Relaxed surfaces of Ti4MoCo (Cmmm)

Miller indices refer to the conventional cell with roughly a = 4.4 Å, b = 9.6 Å, c = 4.4 Å. A slab's termination, or an adsorbate's site, needn't be the most stable one. Unless it was free, the lattice is the bulk crystal's, which may come from another functional.

A (131) slab (4 Co, 4 Mo and 16 Ti atoms, net moment 0.3 μB), relaxed in r2SCAN:
24
Lattice="6.1789 0 0 -1.5315 6.7516 0 0 0 21.6691" pbc="T T F"
Ti 3.039 1.749 7.433
Ti 0.103 1.783 7.46
Ti 1.557 4.345 7.668
Ti 4.654 4.336 7.678
Mo 3.109 6.608 7.683
Co 0.019 6.533 7.777
Mo 0.005 4.227 9.661
Co 3.11 4.279 9.699
Ti 1.568 6.458 9.652
Ti 4.66 6.453 9.652
Ti 1.589 2.137 9.775
Ti 4.639 2.077 9.75
Ti 1.527 4.224 11.894
Ti 4.655 4.285 11.919
Co 0.006 2.083 11.97
Mo 3.111 2.135 12.008
Ti 0.017 6.655 12.017
Ti 3.104 6.66 12.018
Co 1.566 6.58 13.893
Ti 1.559 2.016 14.001
Ti 4.641 2.025 13.991
Mo 4.655 6.505 13.986
Ti 0.077 4.612 14.236
Ti 3.012 4.578 14.21

A (131) slab with N added as an adsorbate (4 Co, 4 Mo, 1 N and 16 Ti atoms, net moment 0.2 μB), relaxed in r2SCAN with the first 12 atoms held:
25
Lattice="6.1789 0 0 -1.5315 6.7516 0 0 0 21.6691" pbc="T T F"
Ti 3.039 1.749 6.183
Ti 0.103 1.783 6.21
Ti 1.557 4.345 6.418
Ti 4.654 4.336 6.428
Mo 3.109 6.608 6.433
Co 0.019 6.533 6.527
Mo 0.005 4.227 8.411
Co 3.11 4.279 8.449
Ti 1.568 6.458 8.402
Ti 4.66 6.453 8.402
Ti 1.589 2.137 8.525
Ti 4.639 2.077 8.5
Ti 1.533 4.183 10.601
Co 0.015 2.037 10.689
Mo 3.113 2.135 10.711
Ti 4.691 4.249 10.766
Ti 0.055 6.654 10.759
Ti 3.101 6.675 10.776
Mo 4.64 6.447 12.657
Co 1.621 6.729 12.653
Ti 1.564 1.959 12.763
Ti 4.651 2.135 12.752
N 4.674 4.18 13.09
Ti 2.819 4.519 13.057
Ti 0.314 4.65 13.104

A (131) slab with N added as an adsorbate (4 Co, 4 Mo, 1 N and 16 Ti atoms, net moment 0.8 μB), relaxed in r2SCAN with the first 12 atoms held:
25
Lattice="6.1789 0 0 -1.5315 6.7516 0 0 0 21.6691" pbc="T T F"
Ti 3.039 1.749 6.183
Ti 0.103 1.783 6.21
Ti 1.557 4.345 6.418
Ti 4.654 4.336 6.428
Mo 3.109 6.608 6.433
Co 0.019 6.533 6.527
Mo 0.005 4.227 8.411
Co 3.11 4.279 8.449
Ti 1.568 6.458 8.402
Ti 4.66 6.453 8.402
Ti 1.589 2.137 8.525
Ti 4.639 2.077 8.5
Ti 1.557 4.207 10.639
Co 0.007 2.07 10.655
Mo 3.107 2.159 10.733
Ti 4.638 4.256 10.665
Ti 0.025 6.69 10.787
Ti 3.078 6.678 10.776
Mo 4.63 6.47 12.703
Co 1.561 6.567 12.66
Ti 1.507 2.004 12.854
Ti 4.696 2.017 12.855
Ti 3.023 4.614 12.931
Ti 0.058 4.514 13.131
N 0.02 2.743 13.816
